Relaxed structures: Fm-3m HoTe(100) on P63mc AlN(10-10)

5 cells of HoTe(100) on 6 of AlN(10-10), with [001] along [1-210]; the film is strained by +1.9% and −2.0% in the plane and +0.3% along its normal. The learned potential PET-MAD placed the film on the substrate, for up to three pairs of terminations. DFT then relaxed up to 6 Å on each side of the interface, with the rest of the substrate held and the rest of the film rigid, and the same atoms of each slab alone.

The interface (84 Al, 20 Ho, 84 N and 20 Te atoms), relaxed in r2SCAN+rVV10:
208
Lattice="-6.2031 0 0 -3.1016 -14.9154 0 0 0 43.2" pbc="T T F"
N -6.205 -11.828 6.726
N -3.103 -11.828 6.726
N -6.205 -6.856 6.726
N -3.103 -6.856 6.726
N -6.205 -1.884 6.726
N -3.103 -1.884 6.726
Al -6.206 -10.077 6.922
Al -3.104 -10.077 6.922
Al -6.206 -5.106 6.922
Al -3.104 -5.106 6.922
Al -6.206 -0.134 6.922
Al -3.104 -0.134 6.922
Al -7.755 -12.411 7.492
Al -4.653 -12.411 7.492
Al -4.653 -7.439 7.492
Al -1.552 -7.439 7.492
Al -4.653 -2.468 7.492
Al -1.552 -2.468 7.492
N -7.757 -14.311 7.555
N -4.655 -14.311 7.555
N -7.757 -9.339 7.555
N -4.655 -9.339 7.555
N -4.655 -4.367 7.555
N -1.553 -4.367 7.555
N -7.755 -11.851 9.365
N -4.654 -11.851 9.365
Al -7.755 -9.966 9.401
Al -4.654 -9.966 9.401
N -4.654 -6.879 9.365
N -1.552 -6.879 9.365
Al -4.654 -4.994 9.401
Al -1.552 -4.994 9.401
N -4.654 -1.907 9.365
N -1.552 -1.907 9.365
Al -4.654 -0.023 9.401
Al -1.552 -0.023 9.401
Al -6.204 -12.426 10.247
Al -3.103 -12.426 10.247
Al -6.204 -7.454 10.247
Al -3.103 -7.454 10.247
Al -6.204 -2.482 10.247
Al -3.103 -2.482 10.247
N -6.205 -14.329 10.251
N -3.103 -14.329 10.251
N -6.205 -9.357 10.251
N -3.103 -9.357 10.251
N -6.205 -4.386 10.251
N -3.103 -4.386 10.251
N -6.203 -11.849 12.046
N -3.102 -11.849 12.046
Al -6.203 -9.952 12.046
Al -3.102 -9.952 12.046
N -6.203 -6.878 12.046
N -3.102 -6.878 12.046
Al -6.203 -4.98 12.046
Al -3.102 -4.98 12.046
N -6.203 -1.906 12.046
N -3.102 -1.906 12.046
Al -6.203 -0.008 12.046
Al -3.102 -0.008 12.046
N -7.754 -14.335 12.941
N -4.652 -14.335 12.941
Al -7.754 -12.438 12.941
Al -4.652 -12.438 12.941
N -7.754 -9.364 12.941
N -4.652 -9.364 12.941
Al -7.754 -7.466 12.941
Al -4.652 -7.466 12.941
N -4.652 -4.392 12.941
N -1.551 -4.392 12.941
Al -4.652 -2.494 12.941
Al -1.551 -2.494 12.941
N -7.754 -11.849 14.732
N -4.652 -11.849 14.732
Al -7.754 -9.952 14.732
Al -4.652 -9.952 14.732
N -4.652 -6.878 14.732
N -1.551 -6.878 14.732
Al -4.652 -4.98 14.732
Al -1.551 -4.98 14.732
N -4.652 -1.906 14.732
N -1.551 -1.906 14.732
Al -4.652 -0.008 14.732
Al -1.551 -0.008 14.732
N -6.203 -14.335 15.627
N -3.102 -14.335 15.627
Al -6.203 -12.438 15.627
Al -3.102 -12.438 15.627
N -6.203 -9.364 15.627
N -3.102 -9.364 15.627
Al -6.203 -7.466 15.627
Al -3.102 -7.466 15.627
N -6.203 -4.392 15.627
N -3.102 -4.392 15.627
Al -6.203 -2.494 15.627
Al -3.102 -2.494 15.627
N -6.203 -11.849 17.418
N -3.102 -11.849 17.418
Al -6.203 -9.952 17.418
Al -3.102 -9.952 17.418
N -6.203 -6.878 17.418
N -3.102 -6.878 17.418
Al -6.203 -4.98 17.418
Al -3.102 -4.98 17.418
N -6.203 -1.906 17.418
N -3.102 -1.906 17.418
Al -6.203 -0.008 17.418
Al -3.102 -0.008 17.418
N -7.754 -14.335 18.313
N -4.652 -14.335 18.313
Al -7.754 -12.438 18.313
Al -4.652 -12.438 18.313
N -7.754 -9.364 18.313
N -4.652 -9.364 18.313
Al -7.754 -7.466 18.313
Al -4.652 -7.466 18.313
N -4.652 -4.392 18.313
N -1.551 -4.392 18.313
Al -4.652 -2.494 18.313
Al -1.551 -2.494 18.313
N -7.743 -11.854 20.118
N -4.655 -11.856 20.114
Al -7.741 -9.957 20.12
Al -4.673 -9.961 20.113
N -4.669 -6.877 20.099
N -1.553 -6.875 20.1
Al -4.641 -4.975 20.101
Al -1.574 -4.972 20.106
N -4.652 -1.901 20.112
N -1.559 -1.906 20.106
Al -4.629 -0.003 20.107
Al -1.576 -0.008 20.098
N -3.108 -14.331 20.921
N -6.208 -4.375 20.938
Al -6.2 -12.448 21.035
Al -3.094 -12.441 21.009
N -3.111 -9.37 20.963
Al -6.218 -7.483 20.986
Al -3.108 -7.475 20.957
N -3.111 -4.391 21.028
Al -6.206 -2.488 20.992
Al -3.109 -2.498 21.017
N -6.197 -14.349 21.052
N -6.204 -9.37 21.063
Al -3.11 -9.985 22.74
N -3.124 -6.844 22.72
Al -6.177 -4.911 22.7
Al -0.017 -0.022 22.653
N -3.091 -11.867 22.83
N -6.172 -11.845 22.84
N -6.219 -6.832 22.804
N -6.231 -1.92 22.822
N -3.095 -1.936 22.822
Al -6.216 -9.941 22.949
Al -3.142 -4.963 22.886
Al -3.095 -0.035 22.916
Al -4.649 -7.489 23.483
N -7.836 -14.374 23.62
Al -4.638 -12.534 23.639
Al -1.599 -7.485 23.626
Al -1.571 -2.613 23.637
N -4.563 -14.375 23.716
N -7.852 -9.346 23.663
N -4.575 -9.302 23.729
N -1.506 -4.46 23.681
N -4.729 -4.407 23.727
Al -7.705 -12.471 23.824
Al -4.653 -2.513 23.792
Ho -9.073 -14.844 25.428
Ho -6.661 -5.516 25.455
Ho -3.058 -9.066 25.581
Te -3.606 -6.091 26.539
Te -3.789 -11.963 26.551
Te -0.861 -2.684 26.559
Ho -3.985 -3.042 26.721
Te -6.435 -8.864 26.797
Te -6.455 -14.872 26.874
Ho -6.884 -11.876 26.888
Ho -3.779 -11.927 29.612
Ho -3.831 -5.981 29.601
Ho -0.707 -2.965 29.574
Ho -6.873 -8.917 29.698
Ho -3.796 -0.003 29.73
Te -3.761 -8.95 29.949
Te -6.919 -5.932 29.906
Te -3.811 -2.991 29.879
Te -3.784 -14.904 29.981
Te -6.891 -11.919 29.965
Te -6.876 -14.896 32.691
Te -3.774 -11.913 32.691
Te -6.876 -8.93 32.691
Te -3.774 -5.946 32.691
Te -0.672 -2.963 32.691
Ho -3.772 -14.898 33.274
Ho -6.873 -11.915 33.274
Ho -3.772 -8.932 33.274
Ho -6.873 -5.949 33.274
Ho -3.772 -2.966 33.274
Ho -6.877 -14.894 35.659
Ho -3.776 -11.911 35.659
Ho -6.877 -8.928 35.659
Ho -3.776 -5.945 35.659
Ho -0.674 -2.962 35.659
Te -3.774 -14.894 36.382
Te -6.876 -11.911 36.382
Te -3.774 -8.928 36.382
Te -6.876 -5.944 36.382
Te -3.774 -2.961 36.382

The strained slab of Fm-3m HoTe(100) alone (20 Ho and 20 Te atoms), relaxed in r2SCAN+rVV10:
40
Lattice="-6.2031 0 0 -3.1016 -14.9154 0 0 0 24" pbc="T T F"
Te -3.906 -11.98 6.977
Te -7 -8.998 6.976
Te -3.899 -6.013 6.978
Te -0.805 -3.031 6.978
Te -3.893 -0.048 6.977
Ho -7.01 -11.981 7.719
Ho -3.897 -8.997 7.719
Ho -7 -6.015 7.719
Ho -3.909 -3.03 7.719
Ho -0.789 -0.047 7.72
Ho -3.891 -11.982 10.056
Ho -7.003 -8.998 10.056
Ho -3.901 -6.016 10.057
Ho -0.789 -3.032 10.058
Ho -3.909 -0.048 10.056
Te -6.995 -11.981 10.71
Te -3.901 -8.999 10.71
Te -7.003 -6.015 10.71
Te -3.893 -3.032 10.71
Te -0.806 -0.049 10.71
Te -3.903 -11.979 13.352
Te -7.004 -8.996 13.352
Te -3.903 -6.013 13.352
Te -0.801 -3.029 13.352
Te -3.903 -0.046 13.352
Ho -7.002 -11.981 13.934
Ho -3.9 -8.998 13.934
Ho -7.002 -6.015 13.934
Ho -3.9 -3.032 13.934
Ho -0.798 -0.049 13.934
Ho -3.904 -11.977 16.32
Ho -7.006 -8.994 16.32
Ho -3.904 -6.011 16.32
Ho -0.802 -3.028 16.32
Ho -3.904 -0.045 16.32
Te -7.004 -11.977 17.042
Te -3.902 -8.994 17.042
Te -7.004 -6.011 17.042
Te -3.902 -3.027 17.042
Te -0.801 -0.044 17.042
